Relaxed surfaces of SrHfN2 (P4/nmm)

Miller indices refer to the conventional cell with roughly a = 4.0 Å, c = 8.0 Å. A slab's termination, or an adsorbate's site, needn't be the most stable one. Unless it was free, the lattice is the bulk crystal's, which may come from another functional.

A (001) slab (4 Hf, 8 N and 4 Sr atoms), relaxed in r2SCAN+rVV10:
16
Lattice="4.0166 0 0 0 4.0166 0 0 0 29.4277" pbc="T T F"
Sr 1.004 1.004 7.659
N 3.012 3.012 7.872
Hf 3.012 3.012 9.852
N 3.012 1.004 10.618
N 1.004 3.012 10.618
Hf 1.004 1.004 11.381
N 1.004 1.004 13.368
Sr 3.012 3.012 13.539
Sr 1.004 1.004 15.888
N 3.012 3.012 16.06
Hf 3.012 3.012 18.047
N 3.012 1.004 18.81
N 1.004 3.012 18.81
Hf 1.004 1.004 19.576
N 1.004 1.004 21.556
Sr 3.012 3.012 21.769
